Relaxed surfaces of Mn3Ga (I4/mmm)

Miller indices refer to the conventional cell with roughly a = 3.8 Å, c = 6.9 Å. A slab's termination, or an adsorbate's site, needn't be the most stable one. Unless it was free, the lattice is the bulk crystal's, which may come from another functional.

A (112) slab (4 Ga and 12 Mn atoms, net moment 9.1 μB), relaxed in RPBE:
16
Lattice="4.5105 0 0 0 5.4135 0 0 0 20.7756" pbc="T T F"
Ga 4.504 2.707 6.958
Mn 0.028 0 7.229
Mn 2.261 1.378 7.161
Mn 2.261 4.036 7.161
Ga 2.825 0 9.35
Mn 0.568 1.373 9.307
Mn 2.905 2.707 9.281
Mn 0.568 4.041 9.307
Ga 1.323 2.707 11.426
Mn 1.243 0 11.494
Mn 3.58 1.334 11.469
Mn 3.58 4.08 11.469
Mn 4.12 2.707 13.546
Mn 1.887 1.329 13.615
Mn 1.887 4.085 13.615
Ga 4.155 0 13.818

A (112) slab with O added as an adsorbate (8 Ga, 24 Mn and 1 O atoms, net moment 18.5 μB), relaxed in RPBE with the first 16 atoms held:
33
Lattice="4.5105 5.4135 0 -4.5105 5.4135 0 0 0 20.7756" pbc="T T F"
Ga -0.007 2.707 5.708
Ga -0.007 8.12 5.708
Mn -2.249 4.036 5.911
Mn 2.261 4.036 5.911
Mn -2.249 6.791 5.911
Mn 2.261 6.791 5.911
Mn -4.483 5.413 5.979
Mn 0.028 5.413 5.979
Mn -1.606 2.707 8.031
Mn -1.606 8.12 8.031
Mn 0.568 1.373 8.057
Mn 0.568 4.041 8.057
Ga -1.685 5.413 8.1
Ga 2.825 5.413 8.1
Mn 0.568 6.786 8.057
Mn 0.568 9.454 8.057
Mn -0.941 1.342 10.239
Ga 1.289 2.707 10.199
Mn -0.941 4.072 10.239
Mn -3.262 5.401 10.246
Mn 1.249 5.426 10.246
Mn -0.966 6.756 10.198
Ga 1.307 8.12 10.183
Mn -0.966 9.484 10.198
Mn -0.479 8.12 12.253
Mn -0.381 2.707 12.427
Mn -2.655 4.057 12.413
Mn 1.844 4.081 12.388
Mn -2.667 6.746 12.388
Mn 1.856 6.77 12.413
Ga 4.145 5.362 12.503
Ga -0.366 5.465 12.503
O -1.864 2.707 13.534

A (112) slab with O added as an adsorbate (8 Ga, 24 Mn and 1 O atoms, net moment 18 μB), relaxed in RPBE with the first 16 atoms held:
33
Lattice="4.5105 5.4135 0 -4.5105 5.4135 0 0 0 20.7756" pbc="T T F"
Ga -0.007 2.707 5.708
Ga -0.007 8.12 5.708
Mn -2.249 4.036 5.911
Mn 2.261 4.036 5.911
Mn -2.249 6.791 5.911
Mn 2.261 6.791 5.911
Mn -4.483 5.413 5.979
Mn 0.028 5.413 5.979
Mn -1.606 2.707 8.031
Mn -1.606 8.12 8.031
Mn 0.568 1.373 8.057
Mn 0.568 4.041 8.057
Ga -1.685 5.413 8.1
Ga 2.825 5.413 8.1
Mn 0.568 6.786 8.057
Mn 0.568 9.454 8.057
Mn -0.932 1.35 10.24
Ga 1.3 2.707 10.185
Mn -0.932 4.063 10.24
Mn -3.26 5.422 10.234
Mn 1.25 5.405 10.234
Mn -0.962 6.754 10.211
Ga 1.31 8.12 10.164
Mn -0.962 9.487 10.211
Mn -0.331 8.12 12.269
Mn 1.896 3.991 12.415
Mn -2.62 4.086 12.365
Mn 1.891 6.741 12.365
Mn -2.614 6.836 12.415
Mn -0.426 2.707 12.461
Ga 4.13 5.372 12.485
Ga -0.381 5.455 12.485
O 1.097 2.707 13.578

A (112) slab (8 Ga and 24 Mn atoms, net moment 18.3 μB), relaxed in RPBE with the first 16 atoms held:
32
Lattice="4.5105 5.4135 0 -4.5105 5.4135 0 0 0 20.7756" pbc="T T F"
Ga -0.007 2.707 5.708
Ga -0.007 8.12 5.708
Mn -2.249 4.036 5.911
Mn 2.261 4.036 5.911
Mn -2.249 6.791 5.911
Mn 2.261 6.791 5.911
Mn -4.483 5.413 5.979
Mn 0.028 5.413 5.979
Mn -1.606 2.707 8.031
Mn -1.606 8.12 8.031
Mn 0.568 1.373 8.057
Mn 0.568 4.041 8.057
Ga -1.685 5.413 8.1
Ga 2.825 5.413 8.1
Mn 0.568 6.786 8.057
Mn 0.568 9.454 8.057
Mn -0.933 1.332 10.223
Ga 1.32 2.707 10.174
Mn -0.933 4.081 10.223
Mn -3.271 5.414 10.245
Mn 1.24 5.413 10.245
Mn -0.933 6.747 10.222
Ga 1.321 8.12 10.176
Mn -0.933 9.493 10.222
Mn -0.402 2.707 12.288
Mn -0.404 8.12 12.291
Mn -2.637 4.083 12.366
Mn 1.872 4.083 12.365
Mn -2.638 6.744 12.365
Mn 1.874 6.744 12.366
Ga -0.37 5.415 12.575
Ga 4.14 5.412 12.575

A (112) slab with H added as an adsorbate (8 Ga, 1 H and 24 Mn atoms, net moment 18 μB), relaxed in RPBE with the first 16 atoms held:
33
Lattice="4.5105 5.4135 0 -4.5105 5.4135 0 0 0 20.7756" pbc="T T F"
Ga -0.007 2.707 5.708
Ga -0.007 8.12 5.708
Mn -2.249 4.036 5.911
Mn 2.261 4.036 5.911
Mn -2.249 6.791 5.911
Mn 2.261 6.791 5.911
Mn -4.483 5.413 5.979
Mn 0.028 5.413 5.979
Mn -1.606 2.707 8.031
Mn -1.606 8.12 8.031
Mn 0.568 1.373 8.057
Mn 0.568 4.041 8.057
Ga -1.685 5.413 8.1
Ga 2.825 5.413 8.1
Mn 0.568 6.786 8.057
Mn 0.568 9.454 8.057
Mn -0.943 1.343 10.23
Ga 1.308 2.707 10.171
Mn -0.943 4.071 10.23
Mn -3.268 5.417 10.245
Mn 1.243 5.41 10.245
Mn -0.943 6.75 10.224
Ga 1.311 8.12 10.174
Mn -0.943 9.49 10.224
Mn -0.365 8.12 12.308
Mn -0.374 2.707 12.372
Mn -2.626 4.078 12.365
Mn 1.873 4.059 12.359
Mn 1.884 6.749 12.365
Mn -2.637 6.768 12.359
Ga -0.368 5.427 12.538
Ga 4.143 5.4 12.538
H 1.305 2.707 13.407

A (112) slab with H added as an adsorbate (8 Ga, 1 H and 24 Mn atoms, net moment 18.1 μB), relaxed in RPBE with the first 16 atoms held:
33
Lattice="4.5105 5.4135 0 -4.5105 5.4135 0 0 0 20.7756" pbc="T T F"
Ga -0.007 2.707 5.708
Ga -0.007 8.12 5.708
Mn -2.249 4.036 5.911
Mn 2.261 4.036 5.911
Mn -2.249 6.791 5.911
Mn 2.261 6.791 5.911
Mn -4.483 5.413 5.979
Mn 0.028 5.413 5.979
Mn -1.606 2.707 8.031
Mn -1.606 8.12 8.031
Mn 0.568 1.373 8.057
Mn 0.568 4.041 8.057
Ga -1.685 5.413 8.1
Ga 2.825 5.413 8.1
Mn 0.568 6.786 8.057
Mn 0.568 9.454 8.057
Mn -0.939 1.339 10.214
Ga 1.324 2.707 10.171
Mn -0.938 4.074 10.214
Mn -0.925 6.749 10.229
Ga 1.313 8.12 10.18
Mn -0.925 9.492 10.229
Mn -3.259 5.422 10.25
Mn 1.251 5.405 10.25
Mn -0.405 2.707 12.299
Mn -2.619 4.082 12.374
Mn 1.884 4.073 12.355
Mn 1.892 6.746 12.374
Mn -2.627 6.754 12.355
Mn -0.364 8.12 12.353
Ga -0.35 5.404 12.548
Ga 4.161 5.423 12.548
H -2.056 8.12 13.369

A (112) slab with N added as an adsorbate (8 Ga, 24 Mn and 1 N atoms, net moment 17.3 μB), relaxed in RPBE with the first 16 atoms held:
33
Lattice="4.5105 5.4135 0 -4.5105 5.4135 0 0 0 20.7756" pbc="T T F"
Ga -0.007 2.707 5.708
Ga -0.007 8.12 5.708
Mn -2.249 4.036 5.911
Mn 2.261 4.036 5.911
Mn -2.249 6.791 5.911
Mn 2.261 6.791 5.911
Mn -4.483 5.413 5.979
Mn 0.028 5.413 5.979
Mn -1.606 2.707 8.031
Mn -1.606 8.12 8.031
Mn 0.568 1.373 8.057
Mn 0.568 4.041 8.057
Ga -1.685 5.413 8.1
Ga 2.825 5.413 8.1
Mn 0.568 6.786 8.057
Mn 0.568 9.454 8.057
Mn -0.959 1.343 10.202
Ga 1.305 2.707 10.185
Mn -0.959 4.07 10.202
Mn -3.257 5.421 10.238
Mn 1.254 5.406 10.238
Mn -0.949 6.755 10.248
Ga 1.289 8.12 10.192
Mn -0.949 9.485 10.248
Mn -0.463 2.707 12.264
Mn -0.362 8.12 12.348
Mn -2.666 4.09 12.37
Mn 1.843 4.05 12.403
Mn 1.845 6.737 12.37
Mn -2.668 6.777 12.403
Ga -0.371 5.377 12.516
Ga 4.14 5.45 12.516
N -1.872 8.122 13.348

A (112) slab with N added as an adsorbate (8 Ga, 24 Mn and 1 N atoms, net moment 16.7 μB), relaxed in RPBE with the first 16 atoms held:
33
Lattice="4.5105 5.4135 0 -4.5105 5.4135 0 0 0 20.7756" pbc="T T F"
Ga -0.007 2.707 5.708
Ga -0.007 8.12 5.708
Mn -2.249 4.036 5.911
Mn 2.261 4.036 5.911
Mn -2.249 6.791 5.911
Mn 2.261 6.791 5.911
Mn -4.483 5.413 5.979
Mn 0.028 5.413 5.979
Mn -1.606 2.707 8.031
Mn -1.606 8.12 8.031
Mn 0.568 1.373 8.057
Mn 0.568 4.041 8.057
Ga -1.685 5.413 8.1
Ga 2.825 5.413 8.1
Mn 0.568 6.786 8.057
Mn 0.568 9.454 8.057
Mn -0.937 1.346 10.234
Ga 1.313 2.707 10.172
Mn -0.937 4.068 10.234
Mn -3.266 5.42 10.235
Mn 1.245 5.407 10.235
Mn -0.946 6.756 10.228
Ga 1.313 8.12 10.166
Mn -0.946 9.484 10.228
Mn -0.33 8.12 12.296
Mn -0.442 2.707 12.387
Mn -2.618 4.09 12.357
Mn 1.913 4.067 12.381
Mn 1.892 6.737 12.357
Mn -2.598 6.76 12.381
Ga -0.368 5.435 12.516
Ga 4.143 5.392 12.516
N 1.172 2.707 13.3
